Relaxed structures from a DFT study of gaseous TiF4(thf); name: tetrafluoro(tetrahydrofuran)titanium

They can include metastable forms and fragments. An ion may have rearranged or come apart. Learned potentials proposed many of the starting structures.

The neutral form of TiF4(thf) (4 C, 4 F, 8 H, 1 O and 1 Ti atoms, singlet), relaxed in ωB97X-D3(BJ):
18
pbc="F F F"
Ti 2.156 1.034 -0.961
F 3.651 1.568 -1.719
F 2.67 1.147 0.726
F 1.069 2.24 -1.659
F 2.075 -0.594 -1.653
C -1.974 -0.288 0.194
C -1.165 -0.868 1.38
C 0.297 -0.682 0.966
O 0.266 0.398 0.012
C -0.907 0.182 -0.798
H -2.641 -1.032 -0.267
H -2.595 0.557 0.522
H -1.391 -1.927 1.568
H -1.378 -0.312 2.304
H 0.971 -0.382 1.777
H 0.702 -1.577 0.463
H -0.671 -0.591 -1.55
H -1.133 1.128 -1.305

The cation of TiF4(thf) (4 C, 4 F, 8 H, 1 O and 1 Ti atoms, charge +1, doublet), relaxed in ωB97X-D3(BJ):
18
pbc="F F F"
Ti 2.881 0.773 -1.263
F 3.601 -0.335 -2.375
F 3.497 2.378 -1.437
F 1.119 0.776 -1.468
F 3.057 0.206 0.385
C -2.01 -0.662 -0.002
C -0.703 -1.319 0.467
C -0.112 -0.26 1.382
O -0.613 0.996 0.93
C -1.638 0.812 -0.038
H -2.345 -1.02 -0.985
H -2.828 -0.823 0.718
H -0.021 -1.503 -0.378
H -0.862 -2.27 0.993
H -0.484 -0.304 2.435
H 0.986 -0.15 1.457
H -1.122 1.12 -0.982
H -2.403 1.584 0.161

The anion of TiF4(thf) (4 C, 4 F, 8 H, 1 O and 1 Ti atoms, charge -1, doublet), relaxed in ωB97X-D3(BJ):
18
pbc="F F F"
Ti 1.186 -0.448 2.074
F 0.607 1.259 2.593
F -0.332 -1.46 1.534
F 2.633 -1.108 1.084
F 1.71 -1.054 3.776
C -0.775 -0.704 -1.37
C -1.518 0.422 -0.616
C -0.396 1.391 -0.223
O 0.768 0.578 -0.105
C 0.714 -0.355 -1.184
H -1.041 -0.743 -2.44
H -0.998 -1.677 -0.913
H -1.985 0.015 0.291
H -2.29 0.916 -1.228
H -0.539 1.892 0.742
H -0.225 2.149 -1.016
H 1.127 0.131 -2.09
H 1.352 -1.203 -0.908

The neutral form of TiF3(thf) (4 C, 3 F, 8 H, 1 O and 1 Ti atoms, doublet), relaxed in ωB97X-D3(BJ):
17
pbc="F F F"
Ti -2.021 -1.648 0.212
F -3.04 -0.565 -0.853
F -1.57 -3.34 -0.212
F -2.278 -1.142 1.966
C 1.233 1.012 -0.857
C 1.024 1.234 0.645
C 0.54 -0.13 1.108
O -0.252 -0.62 -0.013
C 0.059 0.115 -1.233
H 1.235 1.946 -1.437
H 2.189 0.495 -1.039
H 1.939 1.549 1.167
H 0.246 1.993 0.822
H 1.37 -0.837 1.266
H -0.117 -0.121 1.987
H -0.844 0.679 -1.512
H 0.288 -0.62 -2.018

The cation of TiF3(thf) (4 C, 3 F, 8 H, 1 O and 1 Ti atoms, charge +1, singlet), relaxed in ωB97X-D3(BJ):
17
pbc="F F F"
Ti -1.895 -1.661 0.195
F -3.111 -1.019 -0.837
F -1.307 -3.174 -0.375
F -2.309 -1.686 1.863
C 1.278 0.91 -0.873
C 1.138 1.258 0.613
C 0.448 0.042 1.195
O -0.448 -0.401 0.075
C -0.052 0.262 -1.212
H 1.454 1.794 -1.501
H 2.105 0.202 -1.037
H 2.108 1.43 1.101
H 0.52 2.158 0.755
H 1.129 -0.798 1.391
H -0.201 0.229 2.06
H -0.852 0.98 -1.438
H -0.005 -0.526 -1.976

The anion of TiF3(thf) (4 C, 3 F, 8 H, 1 O and 1 Ti atoms, charge -1, singlet), relaxed in ωB97X-D3(BJ):
17
pbc="F F F"
Ti -2.952 -1.161 -0.218
F -2.351 -0.653 -1.901
F -4.725 -1.537 0.147
F -1.621 -1.259 1.082
C 0.343 1.04 -0.606
C 0.62 1.015 0.915
C 1.525 -0.216 1.093
O 2.113 -0.457 -0.185
C 1.056 -0.219 -1.115
H -0.73 1.01 -0.846
H 0.774 1.942 -1.07
H 1.133 1.935 1.24
H -0.307 0.903 1.495
H 2.344 -0.071 1.817
H 0.916 -1.086 1.396
H 0.358 -1.076 -1.128
H 1.503 -0.11 -2.115
